Relaxed surfaces of Nb6Mg3O11 (P-3m1)

Miller indices refer to the conventional cell with roughly a = 6.0 Å, c = 7.5 Å. A slab's termination, or an adsorbate's site, needn't be the most stable one. Unless it was free, the lattice is the bulk crystal's, which may come from another functional.

A (02-21) slab (15 Mg, 30 Nb and 55 O atoms), relaxed in r2SCAN with the first 37 atoms held:
100
Lattice="6.0492 0 0 -3.0246 15.8239 0 0 0 27.1383" pbc="T T F"
Nb 3.025 2.276 11.323
O 3.025 11.621 11.489
O 1.61 3.765 11.649
O 4.439 3.765 11.649
O 0 11.558 11.631
Mg 3.025 5.257 11.991
O 1.61 6.748 12.333
O 4.439 6.748 12.333
O 3.025 14.78 12.351
O 0 14.716 12.493
Nb 3.025 8.237 12.66
Nb 1.624 0.389 12.842
Nb 4.425 0.389 12.842
Mg 3.025 12.919 13.004
O 0 1.734 13.227
O -1.512 9.646 13.227
O 1.512 9.646 13.227
Mg 0 6.373 13.45
Nb 1.624 3.08 13.612
Nb 4.425 3.08 13.612
Nb 0 11.056 13.795
O 3.025 4.576 13.961
O 0 4.513 14.103
O -1.414 12.544 14.121
O 1.414 12.544 14.121
Mg 0 14.036 14.463
O 3.025 7.735 14.823
O -1.414 15.527 14.805
O 1.414 15.527 14.805
O 0 7.672 14.965
Nb 3.025 1.192 15.131
Nb -1.401 9.168 15.314
Nb 1.401 9.168 15.314
Mg 3.025 5.874 15.476
O 1.512 2.602 15.699
O 4.537 2.602 15.699
O 3.025 10.513 15.699
O 1.42 5.727 7.334
O 1.539 8.726 7.341
O 3.205 13.291 7.452
O 0.197 13.219 7.557
Nb 0.521 7.217 7.915
Nb 1.797 14.693 7.956
O 3.067 0.147 8.052
Nb -1.405 14.387 8.053
Mg 0.055 11.392 8.237
O -1.386 7.982 8.302
Nb 1.245 1.252 8.622
Mg 2.453 4.709 8.6
Nb 2.978 9.228 8.685
Nb 4.553 1.428 8.888
O 2.853 2.818 8.908
O -0.09 2.813 8.963
O -1.621 10.791 9.103
O 1.67 10.872 9.145
Mg 3.046 12.283 9.497
O 0.054 6.034 9.737
O 1.651 13.83 9.82
O -1.546 13.765 9.935
O 3.039 5.879 10.046
Nb 3.07 15.3 10.215
Nb 4.423 7.422 10.313
Nb 1.64 7.445 10.405
Mg -0.051 4.174 10.505
O 1.553 0.909 10.678
O 4.553 0.862 10.782
O -0.013 8.787 10.762
Mg 0.089 13.409 11.035
Nb -1.629 10.095 11.116
Nb 1.639 10.11 11.09
Mg 3.021 15.276 15.903
Nb -1.386 11.836 16.063
Nb 1.383 11.837 16.065
Nb -0.086 3.976 16.328
O -0.009 13.358 16.431
O 3.025 13.34 16.565
O 1.406 5.528 16.674
O 4.604 5.59 16.661
Mg 0.002 6.993 16.842
O -1.374 8.456 17.341
O 1.369 8.455 17.329
O 3.132 0.639 17.415
O 0.175 0.567 17.536
Nb 1.487 2.119 17.606
Nb -0.002 10.052 17.635
Mg 3.017 7.72 18.025
Nb 4.721 2.036 18.108
O 1.569 11.345 18.129
O -1.549 11.382 18.143
Mg -0.047 14.539 18.074
Nb 3.016 12.761 18.399
O 2.979 3.266 18.516
Nb 1.38 4.659 18.547
Nb 4.546 4.714 18.539
O 2.937 6.023 18.88
O 1.643 13.988 18.989
O -1.769 14.097 19.052
Mg 2.862 15.48 19.321
O -0.054 5.475 19.551
O 4.981 1.281 19.777
